Relaxed structures: amorphous In43Zn26Hf20Sn11 oxide

A learned potential made each cell by melting and quenching, and DFT then relaxed it at 0 K.

A cell of the glass, with its volume free (Hf8In16O58Sn4Zn10), relaxed in r2SCAN+rVV10:
96
Lattice="10.713 0 0 0 10.713 0 0 0 10.713" pbc="T T T"
Zn 0.324 1.831 0.184
O 5.214 2.791 0.224
Hf 8.765 10.496 0.161
In 10.499 7.966 0.519
Zn 10.533 4.552 0.697
O 6.693 5.043 0.78
O 4.462 0.304 0.879
Sn 7.547 6.869 0.996
In 2.587 10.041 1.116
O 6.905 10.447 1.37
O 8.712 8.647 1.49
O 10.072 0.403 1.555
Zn 5.827 1.558 1.692
Hf 2.66 6.249 1.702
O 1.467 8.232 1.694
O 7.73 2.56 1.763
O 0.176 2.961 1.892
O 0.905 5.473 2.081
O 8.966 5.855 2.148
O 3.267 4.479 2.638
O 6.558 7.453 2.711
In 7.541 4.422 2.819
In 9.434 1.755 2.939
Sn 7.414 9.33 3.023
O 3.492 7.385 3.057
O 2.878 10.477 3.14
Hf 1.454 3.724 3.273
Zn 9.964 6.681 3.646
O 5.466 1.999 3.658
O 5.828 5.145 3.703
O 8.214 0.287 3.961
In 1.924 8.887 3.982
O 5.674 9.293 4.139
Hf 5.105 7.194 4.215
Sn 4.467 3.811 4.311
O 8.702 8.369 4.294
In 4.445 0.264 4.4
O 8.441 3.181 4.352
O 0.162 2.441 4.507
O 2.804 2.639 4.498
O 0.937 4.954 4.71
O 0.572 7.593 4.759
O 0.685 10.473 4.846
O 8.99 5.601 5.037
In 7.175 1.753 5.207
O 3.775 5.522 5.25
O 3.407 8.224 5.536
In 9.575 9.943 5.535
Hf 10.074 4.04 5.714
Hf 1.437 1.388 5.836
In 1.878 6.467 5.916
In 8.047 7.16 5.944
O 6.004 6.894 6.005
O 5.657 3.321 6.054
O 3.246 0.538 6.174
O 5.81 0.462 6.226
O 8.477 0.774 6.61
O 1.083 3.17 6.814
Zn 4.63 5.803 6.991
O 8.687 8.781 7.045
O 8.968 3.469 7.258
O 0.181 5.487 7.333
In 3.78 9.48 7.259
O 0.418 0.731 7.459
In 7.034 4.238 7.484
In 7.124 10.076 7.519
In 4.906 1.87 7.596
O 2.793 5.915 7.773
O 7.971 6.119 7.818
Zn 9.473 1.718 8.04
O 2.006 8.816 8.094
O 5.542 8.714 8.17
Hf 1.83 4.11 8.378
O 3.413 2.951 8.537
O 6.7 2.515 8.56
O 5.55 5.313 8.612
O 4.426 0.229 8.846
Zn 6.449 7.074 8.807
Sn 9.688 5.89 8.878
Zn 1.041 10.322 8.891
In 2.596 7.295 9.372
O 7.205 10.421 9.529
O 10.283 9.586 9.947
O 9.188 1.602 9.97
O 0.941 3.556 9.985
O 0.691 6.494 9.963
O 9.089 4.445 10.096
O 8.822 7.181 10.132
Zn 3.681 1.682 10.205
Hf 5.423 9.716 10.317
O 1.874 0.719 10.433
In 7.497 3.068 10.436
Zn 4.979 4.665 10.47
O 3.382 5.741 10.641
O 6.212 7.838 10.591
O 3.598 8.674 10.56

A cell of the glass, with its volume free (Hf8In18O61Sn4Zn10), relaxed in r2SCAN+rVV10:
101
Lattice="10.7838 0 0 0 10.7838 0 0 0 10.7838" pbc="T T T"
O 9.156 8.673 0.09
O 7.006 2.395 0.19
Zn 2.401 0.043 0.338
O 9.715 3.311 0.252
O 1.455 4.299 0.476
O 4.219 0.435 0.622
O 2.581 6.888 0.624
O 9.244 0.533 0.702
In 0.718 7.624 0.944
O 0.901 9.637 0.877
Sn 6.226 4.18 0.952
O 6.34 8.42 1.015
Hf 7.793 9.867 1.028
O 1.243 1.452 1.274
Zn 8.493 2.225 1.464
In 9.99 4.974 1.569
Zn 1.72 3.207 2.069
O 8.023 4.413 2.124
O 5.425 5.619 2.162
Zn 3.643 6.68 2.18
In 0.062 0.161 2.433
In 4.776 1.048 2.509
O 5.785 2.875 2.469
O 6.581 10.644 2.57
O 0.094 6.673 2.69
O 9.112 9.692 2.748
O 3.202 2.574 3.034
In 5.997 8.329 3.116
O 3.902 8.414 3.078
O 8.934 1.613 3.224
O 0.231 4.022 3.23
Zn 4.405 4.058 3.243
O 7.833 7.229 3.276
O 3.127 5.488 3.66
In 7.02 5.403 3.752
In 9.683 7.981 3.827
O 1 9.469 3.96
O 3.783 0.185 4.187
O 0.689 1.456 4.159
In 7.946 0.025 4.277
Hf 9.848 2.86 4.46
In 1.231 5.514 4.594
Hf 2.807 9.007 4.623
In 2.644 2.02 4.93
O 5.503 4.388 4.904
O 5.604 6.936 4.892
O 6.424 9.404 4.937
O 8.272 4.155 5.083
O 10.453 6.691 5.43
O 9.4 9.555 5.397
O 6.922 1.409 5.503
O 2.592 7.174 5.487
Zn 0.27 10.769 5.512
Hf 4.079 5.757 5.739
O 2.656 4.146 5.849
In 5.196 0.195 5.897
O 9.628 1.527 6.044
O 10.758 4.027 5.993
O 4.463 2.166 6.155
Hf 6.313 3.186 6.341
O 8.219 7.247 6.326
O 3.557 9.759 6.404
Hf 6.424 8.027 6.528
Hf 9.157 5.367 6.623
O 1.63 1.313 6.745
Hf 10.084 8.356 6.919
O 0.997 9.405 7.031
O 7.274 4.847 7.339
O 4.822 6.957 7.293
O 6.205 9.867 7.444
Sn 10.721 2.39 7.464
O 4.838 4.385 7.505
In 3.157 3.187 7.783
Sn 2.539 10.51 7.974
O 10.063 6.667 8.106
In 7.743 0.256 8.178
O 6.729 2.173 8.216
O 9.662 4.083 8.216
O 9.197 9.496 8.279
O 3.765 1.287 8.591
O 2.407 5.577 8.659
Sn 5.934 5.68 8.708
O 6.96 7.515 8.714
O 9.487 1.414 8.809
O 1.268 3.128 8.771
Zn 3.203 7.278 8.77
O 3.478 9.118 9.198
In 0.498 5.164 9.287
O 1.309 0.315 9.438
In 8.248 3.196 9.457
Zn 8.696 7.237 9.659
In 5.476 8.696 9.92
In 5.29 1.574 9.982
O 4.72 6.594 9.984
In 10.276 10.303 9.968
O 7.244 5.02 10.127
O 6.742 10.527 10.064
Zn 0.657 2.467 10.548
O 4.637 3.739 10.471
Zn 3.194 5.139 10.599
O 10.204 6.26 10.702

A cell of the glass, with its volume free (Hf7In16O58Sn5Zn10), relaxed in r2SCAN+rVV10:
96
Lattice="10.795 0 0 0 10.795 0 0 0 10.795" pbc="T T T"
O 7.446 0.835 0.219
Zn 9.856 7.874 0.252
O 6.262 9.259 0.339
In 7.134 6.066 0.443
O 9.197 6.107 0.391
O 4.609 2.398 0.452
Zn 3.461 5.401 0.637
O 0.439 0.292 0.688
O 3.389 10.125 0.691
In 7.617 2.784 0.785
Hf 10.39 4.471 0.822
Hf 4.377 8.283 0.778
O 5.225 6.382 1.063
O 8.917 9.44 1.084
O 2.797 7.219 1.331
O 0.622 8.599 1.255
Zn 1.377 1.52 1.803
O 1.001 3.326 1.761
Hf 7.184 10.321 1.892
O 0.553 5.851 2.034
O 6.357 3.746 2.147
Sn 4.555 2.799 2.396
O 9.006 3.79 2.437
O 3.562 4.576 2.395
Hf 10.459 10.151 2.447
O 8.792 0.658 2.629
O 5.655 0.784 2.652
O 7.285 6.476 2.709
O 4.963 8.675 2.688
Hf 1.325 7.507 2.842
O 2.967 1.557 2.99
In 4.945 6.462 3.164
In 3.784 10.347 3.225
In 1.546 4.531 3.326
O 10.233 8.434 3.537
O 1.837 9.49 3.451
O 0.446 0.952 3.598
Sn 7.512 4.629 3.616
O 7.324 9.474 3.738
In 9.564 2.16 3.952
O 3.073 6.936 3.965
In 8.401 7.665 4.137
Zn 6.296 1.451 4.401
O 4.845 2.709 4.398
O 5.804 5.254 4.632
O 7.658 2.904 4.679
O 0.722 6.205 4.681
O 8.772 5.635 4.834
O 0.226 3.471 4.934
In 2.138 2.137 5.015
O 2.777 4.234 5.025
O 4.22 10.29 5.299
Zn 1.545 9.493 5.355
In 6.231 9.623 5.584
Hf 2.525 6.202 5.764
O 9.246 1.24 5.912
Sn 4.741 4.021 5.941
O 7.412 8.011 5.986
Sn 10.262 5.134 6.057
O 1.86 0.473 6.237
O 6.272 0.86 6.268
O 2.247 8.082 6.514
O 10.576 9.181 6.525
O 3.591 2.407 6.706
In 7.736 2.372 6.782
O 4.104 5.734 6.876
In 10.697 0.379 7.023
Hf 4.021 0.502 7.225
O 1.153 5.509 7.185
Zn 8.764 8.575 7.18
O 6.168 3.683 7.368
O 9.527 6.653 7.384
O 9.122 3.973 7.469
O 5.308 9.41 7.586
In 0.451 7.702 7.95
In 3.581 8.211 8.083
Zn 8.129 5.474 8.401
O 8.086 9.852 8.545
O 2.838 10.222 8.62
O 4.96 1.327 8.828
O 10.312 1.261 8.768
Zn 10.242 3.165 8.978
Zn 2.018 5.304 8.964
Sn 6.523 8.809 9.161
In 5.167 3.408 9.319
O 7.401 7.02 9.316
O 2.005 7.426 9.281
O 10.513 9.051 9.498
O 4.798 7.825 9.638
O 3.635 4.713 9.698
O 0.496 4.553 9.821
O 6.987 4.258 10.077
In 9.278 0.096 10.156
In 1.589 9.578 10.369
Zn 4.35 0.652 10.492
O 9.468 2.859 10.749

A cell of the glass, with its volume free (Hf8In16O58Sn4Zn10), relaxed in r2SCAN+rVV10:
96
Lattice="10.721 0 0 0 10.721 0 0 0 10.721" pbc="T T T"
Zn 6.527 6.153 0.037
Zn 2.743 6.629 0.239
O 7.347 7.914 0.406
O 7.511 4.515 0.534
O 4.561 5.701 0.486
In 9.88 1.517 0.649
O 5.329 2.76 0.626
Hf 9.491 8.057 0.744
O 7.797 1.061 0.805
O 10.054 3.663 0.793
Zn 1.929 10.364 0.953
O 1.175 1.473 1.224
Sn 1.432 3.468 1.336
O 1.539 5.552 1.3
O 0.452 9.09 1.346
In 4.753 9.104 1.266
Zn 4.269 1.819 1.895
O 3.574 10.707 2.099
In 8.442 4.779 2.275
O 3.179 3.322 2.437
O 9.604 6.558 2.353
O 8.677 9.162 2.421
O 9.671 0.853 2.625
In 4.641 5.35 2.628
O 6.686 5.938 2.645
Sn 7.639 0.268 2.67
O 4.252 7.551 2.72
O 6.127 9.574 2.85
O 5.9 1.462 3.102
Hf 0.664 5.861 3.194
In 7.273 7.771 3.212
O 0.583 3.762 3.327
In 0.019 9.746 3.299
O 2.678 5.605 3.811
O 1.163 7.845 3.783
O 8.483 3.56 3.898
In 4.657 10.7 4.068
In 10.066 2.059 4.329
O 5.036 4.085 4.263
Sn 3.11 7.524 4.401
In 6.64 2.828 4.535
O 0.869 0.547 4.607
O 8.048 0.843 4.588
In 3.043 3.545 4.642
O 10.466 5.9 5.032
O 9.802 9.044 5.018
O 3.244 9.447 4.973
O 7.229 8.054 5.192
O 3.623 1.511 5.379
Zn 9.199 4.621 5.678
O 4.475 6.646 5.673
O 5.837 10.301 5.815
Sn 0.175 7.697 5.902
In 8.041 9.873 5.938
Hf 2.143 0.199 6.133
O 9.821 2.869 6.247
O 7.583 5.384 6.245
O 2.055 7.203 6.206
O 2.376 4.271 6.522
In 5.549 8.278 6.458
O 6.541 2.532 6.559
O 9.359 0.154 7.134
In 5.204 1.02 7.215
Zn 0.759 3.321 7.318
Hf 3.302 5.964 7.282
O 1.185 9.411 7.317
Zn 8.132 6.836 7.429
O 1.419 1.469 7.527
Zn 8.55 1.883 7.625
O 9.966 7.41 7.593
O 3.613 10.392 7.634
In 6.569 4.325 7.661
O 7.256 8.555 7.681
O 4.329 7.763 8.055
O 4.679 4.86 8.268
O 6.943 0.52 8.445
O 10.426 4.489 8.421
Hf 10.603 10.56 8.613
Hf 2.802 8.886 8.704
Zn 0.286 6.314 8.807
O 2.157 6.722 8.902
O 4.552 2.005 8.971
O 7.498 5.749 8.986
O 7.653 3.006 9.069
Zn 2.542 1.571 9.199
O 10.031 1.577 9.345
In 7.255 9.377 9.533
O 1.754 10.495 9.693
Hf 9.004 4.53 9.85
O 9.422 9.462 9.9
Hf 6.389 1.572 10.134
In 4.217 3.936 10.064
O 2.27 3.308 10.176
O 9.814 6.418 10.365
O 5.683 10.358 10.587
O 3.217 8.504 10.708

A cell of the glass, with its volume free (Hf8In18O62Sn4Zn11), relaxed in r2SCAN+rVV10:
103
Lattice="10.8612 0 0 0 10.8612 0 0 0 10.8612" pbc="T T T"
Zn 10.345 4.825 0.097
In 4.545 5.738 0.13
O 10.15 8.56 0.138
In 3.814 1.217 0.626
O 0.497 6.346 0.672
O 8.387 2.938 0.789
Hf 9.397 10.246 0.797
O 0.278 3.289 0.899
O 8.744 5.806 0.914
In 3.01 8.68 0.972
Sn 6.928 1.656 1.318
O 7.859 8.454 1.288
Zn 2.002 3.976 1.402
O 3.35 6.734 1.635
O 5.138 8.789 1.568
O 5.906 5.507 1.747
O 0.216 0.294 1.777
Hf 9.853 7.325 1.789
O 3.457 2.727 2.034
O 3.051 10.572 1.975
O 5.461 0.728 2.237
O 8.466 0.728 2.304
O 1.338 8.476 2.299
In 10.249 2.129 2.404
In 7.852 4.593 2.357
In 6.459 7.475 2.66
O 6.459 3.079 2.825
O 9.743 9.157 2.806
O 2.373 4.849 3.084
In 4.553 4.506 3.185
Sn 4.665 10.027 3.169
O 0.083 6.354 3.334
Hf 2.179 6.857 3.327
Sn 0.781 10.05 3.426
O 8.145 6.461 3.536
O 9.281 3.615 3.575
Zn 2.76 2.124 3.731
O 6.523 9.348 3.947
O 0.899 2.68 3.978
In 8.471 10.326 4.012
Zn 0.343 4.52 4.085
O 3.628 8.52 4.066
O 5.347 6.362 4.195
Zn 5.858 1.918 4.283
O 10.29 0.449 4.437
O 2.032 0.366 4.709
O 4.256 3.068 4.775
O 4.868 0.301 4.884
O 0.628 8.535 4.931
Zn 8.29 2.858 5.143
O 2.844 6.291 5.133
Zn 10.247 6.923 5.123
O 7.435 0.999 5.295
In 7.067 6.033 5.438
Hf 0.419 1.692 5.727
O 6.85 3.967 5.735
Hf 4.273 7.513 5.79
O 0.408 5.32 5.895
Hf 6.351 10.01 6.046
O 8.514 9.629 6.057
O 6.426 7.981 6.248
In 3.45 0.635 6.436
O 9.808 2.88 6.351
O 8.862 6.388 6.499
In 4.98 3.757 6.702
O 5.2 5.9 6.808
In 0.982 9.09 6.846
O 4.46 9.506 6.751
Zn 2.069 5.776 6.878
O 1.95 2.009 7.008
Zn 8.712 0.555 7.134
O 10.68 0.228 7.211
O 2.684 7.684 7.292
O 5.034 1.695 7.494
In 10.043 4.728 7.458
O 3.233 4.326 7.624
In 8.444 8.209 7.593
O 2.236 10.412 7.921
O 6.919 10.212 8.001
O 10.497 8.13 8.064
O 7.912 1.819 8.411
Zn 5.79 6.585 8.464
O 0.925 5.411 8.706
In 3.674 9.025 8.724
O 0.232 2.758 8.818
Sn 0.945 0.822 8.873
Hf 6.171 0.983 9.014
Hf 2.1 3.68 9.049
O 7.426 7.544 9.247
O 9.145 4.604 9.321
O 5.97 5.038 9.638
In 0.61 7.357 9.734
In 9.255 2.481 9.81
O 2.47 1.715 9.893
O 4.775 7.613 9.872
O 4.832 10.421 9.905
O 10.2 0.494 10.077
Zn 7.699 5.672 10.119
O 2.068 8.796 10.051
O 2.954 4.472 10.62
In 6.417 8.979 10.637
O 5.627 2.081 10.666
O 7.523 0.07 10.77

A cell of the glass, with its volume free (Hf8In16O60Sn5Zn10), relaxed in r2SCAN+rVV10:
99
Lattice="10.8051 0 0 0 10.8051 0 0 0 10.8051" pbc="T T T"
Zn 2.501 10.671 0.068
Zn 1.163 8.21 0.162
O 1.338 3.234 0.371
O 8.945 10.665 0.54
Zn 7.464 5.103 0.706
O 2.841 8.75 0.773
O 0.781 0.513 0.886
O 4.526 6.473 0.859
In 7.111 9.806 0.903
In 4.995 2.124 1.037
O 1.148 6.137 1.006
In 10.287 3.525 1.257
O 10.64 8.719 1.429
O 5.282 8.896 1.472
Hf 2.953 5.294 1.589
O 3.542 0.574 1.847
O 9.152 5.182 1.863
In 2.045 1.954 2.054
Hf 10.07 10.591 2.245
O 3.668 3.522 2.276
O 7.562 7.894 2.282
O 6.369 5.205 2.379
In 10.35 6.961 2.424
O 9.538 1.989 2.51
Zn 3.661 9.576 2.462
Hf 5.651 7.163 2.645
O 5.852 2.105 2.871
O 7.887 10.474 2.919
O 0.953 3.505 2.955
O 3.809 6.248 3.315
In 7.676 1.724 3.508
O 0.811 0.68 3.574
Zn 5.224 3.819 3.646
In 8.027 5.239 3.733
O 1.005 6.302 3.751
O 9.913 9.396 3.902
O 2.734 8.832 3.996
O 5.697 8.997 4.117
Hf 7.893 8.736 4.192
O 9.166 6.955 4.265
Hf 0.023 2.496 4.391
O 6.61 6.698 4.528
O 7.113 3.607 4.712
O 9.807 4.228 4.807
Sn 2.571 6.937 4.77
In 0.976 9.742 4.836
O 9.087 1.601 5.008
O 4.542 4.23 5.488
In 10.621 6.039 5.586
In 4.429 9.439 5.704
O 1.345 2.441 5.942
O 0.78 7.932 6.055
O 7.939 9.641 6.086
O 2.61 10.375 6.138
Zn 2.74 3.801 6.216
Zn 8.308 3.783 6.184
O 1.916 5.566 6.205
In 5.574 6.119 6.227
O 3.937 7.413 6.173
O 10.757 10.62 6.582
In 8.831 0.65 6.735
Zn 5.327 3.301 7.008
O 9.275 5.366 7.141
Sn 1.576 0.804 7.329
O 6.804 7.393 7.366
O 5.503 10.137 7.383
O 8.667 2.619 7.651
O 3.26 1.716 7.849
O 6.42 4.872 7.808
In 0.102 8.729 7.884
O 6.031 1.92 8.028
Zn 2.453 6.291 8.037
Sn 7.251 9.233 8.034
O 3.822 4.211 8.139
Sn 8.064 6.281 8.527
O 9.004 8.136 8.539
In 10.138 3.744 8.57
O 8.366 0.107 8.671
O 0.698 2.076 8.686
O 1.19 4.719 8.732
Sn 4.746 0.627 8.844
O 4.114 6.837 8.994
O 0.966 10.308 8.992
O 1.156 7.445 9.146
Hf 2.458 3.18 9.398
O 3.703 9.898 9.484
In 7.456 2.105 9.55
Hf 5.109 5.138 9.588
O 9.315 5.3 9.849
O 6.382 8.957 9.851
In 10.293 0.657 9.973
Zn 0.347 5.911 10.063
O 6.779 6.262 10.097
O 3.6 1.722 10.306
O 9.35 2.583 10.334
Hf 4.497 8.253 10.403
O 6.132 0.754 10.585
O 6.254 3.602 10.629
O 3.477 4.495 10.608
